Relaxed structures from a DFT study of dicobalt hexacarbonyl tert-butylacetylene adsorbed on Si(111), with one CH3 on each top Si atom

They can include metastable forms and reference structures, such as a clean host or a free molecule. Learned potentials proposed many of the starting structures, and made any amorphous part.

A slab (C21Co2H46O6Si54), relaxed in r2SCAN+rVV10 with the first 27 atoms held:
129
Lattice="11.531 0 0 -5.7655 9.9862 0 0 0 35" pbc="T T F"
H 1.919 1.111 5
H 5.762 1.111 5
H 9.606 1.111 5
H -0.003 4.44 5
H 3.841 4.44 5
H 7.684 4.44 5
H -1.925 7.769 5
H 1.919 7.769 5
H 5.762 7.769 5
Si 1.922 1.11 6.495
Si 5.766 1.11 6.495
Si 9.609 1.11 6.495
Si 0 4.438 6.495
Si 3.844 4.438 6.495
Si 7.687 4.438 6.495
Si -1.922 7.767 6.495
Si 1.922 7.767 6.495
Si 5.766 7.767 6.495
Si 0 0 7.28
Si 3.844 0 7.28
Si 7.687 0 7.28
Si -1.922 3.329 7.28
Si 1.922 3.329 7.28
Si 5.766 3.329 7.28
Si -3.844 6.657 7.28
Si 0 6.657 7.28
Si 3.844 6.657 7.28
Si 3.843 -0.001 9.63
Si 7.686 0.001 9.63
Si 11.53 0.001 9.629
Si -1.923 3.331 9.629
Si 1.922 3.329 9.629
Si 5.764 3.331 9.627
Si 0 6.658 9.631
Si 3.844 6.657 9.628
Si 7.685 6.656 9.628
Si 0 2.22 10.415
Si 3.845 2.22 10.414
Si 7.685 2.222 10.412
Si -1.923 5.55 10.416
Si 1.924 5.548 10.415
Si 5.765 5.547 10.419
Si -3.845 8.874 10.411
Si 0 8.877 10.419
Si 3.842 8.875 10.412
Si 0 2.22 12.766
Si 3.85 2.221 12.763
Si 7.68 2.222 12.76
Si 1.925 5.55 12.765
Si 5.764 5.545 12.772
Si -1.927 5.551 12.766
Si -3.844 8.869 12.76
Si -0.001 8.877 12.771
Si 3.841 8.869 12.762
Si 1.929 1.105 13.535
Si 9.601 1.105 13.532
Si -0.002 4.444 13.544
Si 5.768 1.109 13.565
Si 3.842 4.435 13.566
Si 7.688 4.438 13.565
Si -1.923 7.769 13.564
Si 1.92 7.765 13.564
Si 5.764 7.765 13.559
C 1.941 1.079 15.436
C 9.572 1.111 15.434
C 0.013 4.47 15.446
C 5.782 1.118 15.47
C 3.848 4.423 15.474
C 7.695 4.45 15.473
C -1.932 7.784 15.47
C 1.925 7.755 15.47
C 5.753 7.763 15.466
H 2.654 0.346 15.816
H 10.275 0.382 15.843
H 0.955 0.806 15.814
H 8.578 0.874 15.816
H 2.209 2.054 15.849
H 9.841 2.098 15.815
H 0.73 3.746 15.835
H 0.304 5.452 15.822
H 4.737 7.642 15.849
H 6.367 0.283 15.862
H 4.773 1.036 15.876
H 6.22 2.039 15.857
H 4.449 3.596 15.858
H 8.296 3.629 15.869
H -0.97 4.23 15.858
H 2.836 4.314 15.868
H 6.683 4.343 15.87
H 4.26 5.353 15.872
H 8.111 5.385 15.855
H 2.509 6.918 15.857
H -1.347 6.958 15.877
H 6.363 6.95 15.863
H -2.948 7.692 15.859
H 0.913 7.661 15.867
H -1.508 8.713 15.855
H 2.355 8.675 15.869
H 6.15 8.701 15.86
H -0.006 2.159 17.107
H 4.56 9.437 18.049
H -4.369 9.528 18.11
C -0.011 2.23 18.178
O -1.745 5.693 18.419
O 1.562 5.774 18.43
O 7.81 1.825 18.461
O 3.706 2.004 18.465
C -1.551 4.642 18.826
C 1.411 4.715 18.833
C 8.787 2.267 18.859
C 2.71 2.4 18.865
C 4.586 9.323 19.135
C -4.444 9.4 19.192
C 0.003 1.488 19.295
Co -1.262 2.994 19.442
Co 1.194 3.054 19.448
H -4.447 8.33 19.411
H 4.638 8.257 19.366
H 3.655 9.713 19.547
C 0.037 0.056 19.739
H -3.558 9.837 19.655
C -1.56 3.051 21.2
C 1.483 3.126 21.206
C 5.771 9.915 21.26
H 5.806 8.862 21.547
H 0.86 0.433 21.715
H 10.623 0.361 21.671
O -1.746 3.083 22.327
O 1.664 3.166 22.333

A slab (C21Co2H46O6Si54), relaxed in r2SCAN+rVV10 with the first 27 atoms held:
129
Lattice="11.531 0 0 -5.7655 9.9862 0 0 0 35" pbc="T T F"
H 1.919 1.111 5
H 5.762 1.111 5
H 9.606 1.111 5
H -0.003 4.44 5
H 3.841 4.44 5
H 7.684 4.44 5
H -1.925 7.769 5
H 1.919 7.769 5
H 5.762 7.769 5
Si 1.922 1.11 6.495
Si 5.766 1.11 6.495
Si 9.609 1.11 6.495
Si 0 4.438 6.495
Si 3.844 4.438 6.495
Si 7.687 4.438 6.495
Si -1.922 7.767 6.495
Si 1.922 7.767 6.495
Si 5.766 7.767 6.495
Si 0 0 7.28
Si 3.844 0 7.28
Si 7.687 0 7.28
Si -1.922 3.329 7.28
Si 1.922 3.329 7.28
Si 5.766 3.329 7.28
Si -3.844 6.657 7.28
Si 0 6.657 7.28
Si 3.844 6.657 7.28
Si 0 0 9.627
Si 3.842 -0.001 9.628
Si 7.688 0.001 9.63
Si 1.921 3.328 9.629
Si 5.765 3.328 9.63
Si 9.607 3.329 9.63
Si -3.846 6.66 9.627
Si 0 6.658 9.629
Si 3.844 6.657 9.629
Si -0.001 2.217 10.412
Si 3.842 2.217 10.414
Si 7.687 2.219 10.418
Si 1.922 5.547 10.415
Si 5.767 5.548 10.415
Si -1.924 5.55 10.41
Si -3.845 8.877 10.418
Si -0.001 8.878 10.412
Si 3.846 8.876 10.412
Si -0.003 2.21 12.761
Si 3.843 2.213 12.763
Si 7.687 2.218 12.77
Si 1.922 5.545 12.766
Si 5.771 5.548 12.765
Si -1.929 5.55 12.758
Si -3.847 8.877 12.77
Si -0.006 8.881 12.761
Si 3.848 8.878 12.76
Si -0.009 4.432 13.531
Si 3.85 4.433 13.543
Si 1.921 7.773 13.534
Si 1.92 1.11 13.564
Si 5.765 1.11 13.563
Si 9.607 1.105 13.563
Si 7.69 4.436 13.563
Si -1.923 7.768 13.556
Si 5.765 7.764 13.565
C -0.039 4.438 15.432
C 3.867 4.41 15.444
C 1.94 7.799 15.436
C 1.905 1.113 15.472
C 5.754 1.115 15.469
C 9.608 1.092 15.468
C 7.71 4.441 15.469
C -1.917 7.785 15.463
C 5.773 7.755 15.473
H 0.671 3.721 15.848
H 4.576 3.671 15.821
H 2.883 4.146 15.834
H -1.031 4.187 15.812
H 0.215 5.431 15.806
H 2.657 7.071 15.819
H 0.957 7.561 15.845
H -1.519 8.728 15.843
H 2.236 8.778 15.814
H 2.507 0.294 15.871
H 6.337 0.283 15.869
H 10.186 0.252 15.858
H 0.888 1.003 15.854
H 4.738 1.029 15.855
H 8.593 1.005 15.861
H 2.313 2.047 15.864
H 6.18 2.04 15.863
H 10.042 2.007 15.872
H 8.3 3.608 15.855
H 6.702 4.352 15.877
H 4.147 5.382 15.855
H 8.143 5.366 15.855
H 6.376 6.928 15.855
H -1.299 6.977 15.859
H 4.762 7.644 15.869
H -2.925 7.658 15.862
H 6.185 8.685 15.868
H 1.86 5.56 17.098
H -1.091 5.763 18.012
H 0.196 8.03 18.114
C 1.913 5.518 18.17
O -0.19 2.429 18.441
O 4.15 2.353 18.404
O 5.773 5.233 18.445
O 3.454 8.901 18.467
C 3.315 3.02 18.809
C 0.659 3.083 18.841
C 4.767 5.601 18.846
C 3.334 7.836 18.868
C -1.196 5.836 19.096
C 0.043 8.008 19.195
C 1.258 5.871 19.284
H -2.115 6.384 19.316
Co 1.996 4.048 19.428
H -0.903 8.506 19.417
H -1.299 4.829 19.502
Co 3.198 6.191 19.45
C 0.003 6.565 19.723
H 0.844 8.577 19.67
C 1.908 3.752 21.185
C 3.383 6.416 21.211
C -0.141 6.577 21.243
H -1.059 7.096 21.527
H -0.189 5.562 21.64
H 0.698 7.092 21.714
O 1.851 3.57 22.311
O 3.496 6.56 22.338

A slab (C21Co2H46O6Si54), relaxed in r2SCAN+rVV10 with the first 27 atoms held:
129
Lattice="11.531 0 0 -5.7655 9.9862 0 0 0 35" pbc="T T F"
H 1.919 1.111 5
H 5.762 1.111 5
H 9.606 1.111 5
H -0.003 4.44 5
H 3.841 4.44 5
H 7.684 4.44 5
H -1.925 7.769 5
H 1.919 7.769 5
H 5.762 7.769 5
Si 1.922 1.11 6.495
Si 5.766 1.11 6.495
Si 9.609 1.11 6.495
Si 0 4.438 6.495
Si 3.844 4.438 6.495
Si 7.687 4.438 6.495
Si -1.922 7.767 6.495
Si 1.922 7.767 6.495
Si 5.766 7.767 6.495
Si 0 0 7.28
Si 3.844 0 7.28
Si 7.687 0 7.28
Si -1.922 3.329 7.28
Si 1.922 3.329 7.28
Si 5.766 3.329 7.28
Si -3.844 6.657 7.28
Si 0 6.657 7.28
Si 3.844 6.657 7.28
Si 0 -0.001 9.626
Si 3.842 -0.001 9.627
Si 7.686 0.001 9.63
Si 1.92 3.329 9.629
Si 5.764 3.327 9.63
Si 9.606 3.329 9.629
Si -0.001 6.659 9.629
Si 3.844 6.657 9.629
Si 7.684 6.659 9.627
Si -0.002 2.217 10.41
Si 3.842 2.217 10.413
Si 7.686 2.219 10.419
Si 1.922 5.548 10.414
Si 5.766 5.546 10.414
Si -1.925 5.55 10.41
Si -3.844 8.877 10.415
Si -0.002 8.878 10.415
Si 3.845 8.877 10.412
Si -0.003 2.209 12.758
Si 3.841 2.213 12.762
Si 7.685 2.217 12.771
Si 1.923 5.548 12.765
Si 5.77 5.548 12.763
Si -1.93 5.551 12.757
Si -3.845 8.875 12.766
Si -0.006 8.879 12.764
Si 3.847 8.877 12.76
Si -0.008 4.433 13.524
Si 3.849 4.433 13.543
Si 1.921 7.773 13.541
Si 1.918 1.107 13.559
Si 5.762 1.109 13.564
Si 9.607 1.105 13.561
Si 7.689 4.436 13.562
Si -1.924 7.767 13.56
Si 5.766 7.764 13.559
C -0.037 4.439 15.426
C 3.859 4.41 15.446
C 1.939 7.795 15.444
C 1.901 1.111 15.464
C 5.755 1.118 15.471
C 9.607 1.093 15.469
C 7.702 4.443 15.469
C -1.924 7.782 15.466
C 5.773 7.753 15.462
H 0.886 0.986 15.845
H 4.543 3.649 15.826
H 0.665 3.71 15.838
H -1.033 4.2 15.803
H 2.864 4.176 15.828
H 0.231 5.426 15.804
H 6.384 6.935 15.848
H 2.635 7.048 15.828
H 2.26 8.767 15.822
H 2.513 0.303 15.869
H 6.333 0.283 15.872
H 10.186 0.253 15.858
H 4.74 1.037 15.864
H 8.59 1.007 15.856
H 2.294 2.049 15.857
H 6.19 2.042 15.857
H 10.04 2.012 15.868
H 8.289 3.609 15.858
H 6.691 4.357 15.871
H 4.165 5.374 15.858
H 8.134 5.368 15.856
H -1.313 6.971 15.866
H 0.949 7.584 15.855
H 4.764 7.628 15.858
H -2.934 7.663 15.861
H -1.521 8.721 15.851
H 6.171 8.687 15.865
H 1.844 5.535 17.174
H 0.097 3.131 18.145
H -1.117 5.424 18.108
C 1.905 5.571 18.247
O 3.36 2.152 18.506
O 5.757 5.741 18.478
O -0.096 8.7 18.481
O 4.211 8.677 18.477
C 3.266 3.213 18.925
C 4.75 5.403 18.901
C 0.725 8.028 18.909
C 3.368 8.027 18.895
C -0.041 3.129 19.229
C -1.211 5.341 19.193
H -2.147 4.823 19.417
C 1.241 5.226 19.359
H -0.998 2.654 19.453
Co 3.171 4.856 19.522
Co 2.028 7.028 19.514
H -1.273 6.344 19.615
H 0.749 2.525 19.678
C -0.031 4.559 19.792
C -0.161 4.513 21.312
C 3.353 4.619 21.281
C 1.939 7.32 21.272
H -1.091 4.015 21.593
H -0.174 5.518 21.737
H 0.666 3.961 21.761
O 3.459 4.467 22.408
O 1.881 7.499 22.399

A slab (C21Co2H46O6Si54), relaxed in r2SCAN+rVV10 with the first 27 atoms held:
129
Lattice="11.531 0 0 -5.7655 9.9862 0 0 0 35" pbc="T T F"
H 1.919 1.111 5
H 5.762 1.111 5
H 9.606 1.111 5
H -0.003 4.44 5
H 3.841 4.44 5
H 7.684 4.44 5
H -1.925 7.769 5
H 1.919 7.769 5
H 5.762 7.769 5
Si 1.922 1.11 6.495
Si 5.766 1.11 6.495
Si 9.609 1.11 6.495
Si 0 4.438 6.495
Si 3.844 4.438 6.495
Si 7.687 4.438 6.495
Si -1.922 7.767 6.495
Si 1.922 7.767 6.495
Si 5.766 7.767 6.495
Si 0 0 7.28
Si 3.844 0 7.28
Si 7.687 0 7.28
Si -1.922 3.329 7.28
Si 1.922 3.329 7.28
Si 5.766 3.329 7.28
Si -3.844 6.657 7.28
Si 0 6.657 7.28
Si 3.844 6.657 7.28
Si 0 0 9.63
Si 7.686 0 9.63
Si -1.921 3.33 9.63
Si 1.924 3.329 9.629
Si 5.765 3.331 9.627
Si 0 6.658 9.63
Si 3.845 6.657 9.627
Si 7.687 6.656 9.627
Si -1.921 9.985 9.63
Si 0.002 2.219 10.415
Si 3.847 2.218 10.413
Si 7.686 2.221 10.411
Si -1.922 5.549 10.415
Si 1.924 5.548 10.413
Si 5.766 5.548 10.416
Si -3.843 8.873 10.413
Si 0.001 8.876 10.419
Si 3.843 8.874 10.412
Si 0.005 2.22 12.765
Si 3.852 2.221 12.762
Si 7.683 2.223 12.759
Si -1.925 5.55 12.766
Si 1.927 5.549 12.762
Si 5.767 5.547 12.767
Si -3.842 8.869 12.762
Si 0.001 8.875 12.772
Si 3.844 8.868 12.761
Si 1.933 1.104 13.537
Si 9.606 1.106 13.528
Si 0.002 4.444 13.544
Si 5.77 1.108 13.562
Si 3.847 4.437 13.559
Si 7.688 4.438 13.562
Si -1.921 7.766 13.565
Si 1.923 7.764 13.563
Si 5.766 7.765 13.562
C 1.951 1.074 15.44
C 9.586 1.111 15.43
C 0.02 4.463 15.448
C 5.785 1.116 15.47
C 3.853 4.425 15.463
C 7.689 4.45 15.468
C -1.928 7.771 15.472
C 1.924 7.753 15.471
C 5.751 7.764 15.468
H 2.648 0.32 15.811
H 10.286 0.377 15.834
H 0.962 0.82 15.823
H 8.591 0.877 15.814
H 9.864 2.096 15.81
H 4.469 3.61 15.847
H 0.713 3.713 15.831
H 0.346 5.434 15.826
H 4.735 7.644 15.849
H 6.374 0.283 15.857
H 4.774 1.028 15.873
H 2.243 2.039 15.857
H 6.216 2.042 15.856
H 8.296 3.635 15.867
H -0.97 4.257 15.859
H 2.845 4.295 15.86
H 6.678 4.335 15.863
H 4.247 5.36 15.865
H 8.095 5.386 15.855
H -1.351 6.934 15.87
H 2.504 6.915 15.86
H 6.358 6.95 15.868
H -2.943 7.691 15.865
H 0.907 7.666 15.86
H -1.491 8.693 15.861
H 2.356 8.673 15.869
H 6.151 8.699 15.865
H -0.002 2.159 17.176
H 4.13 9.674 18.09
H 8.578 1.924 18.197
C 0.073 2.181 18.248
O 3.925 2.554 18.446
O -2.098 5.181 18.538
O 2.207 5.396 18.484
O -4.044 8.83 18.452
C 2.938 2.161 18.869
C 1.405 4.702 18.91
C -4.191 9.88 18.882
C -1.235 4.555 18.952
C 4.032 9.616 19.177
C 8.52 1.78 19.278
C -0.552 1.781 19.365
H 3.108 9.083 19.41
H 7.62 1.202 19.5
Co 1.397 1.522 19.498
Co 0.129 3.625 19.535
H 4.866 9.034 19.57
C 9.756 1.033 19.805
H 8.42 2.757 19.755
C 9.677 0.912 21.325
C 1.62 1.282 21.252
C 0.039 3.891 21.297
H 8.771 0.374 21.61
H 10.534 0.365 21.72
H 9.649 1.896 21.796
O 1.758 1.13 22.375
O -0.022 4.053 22.426
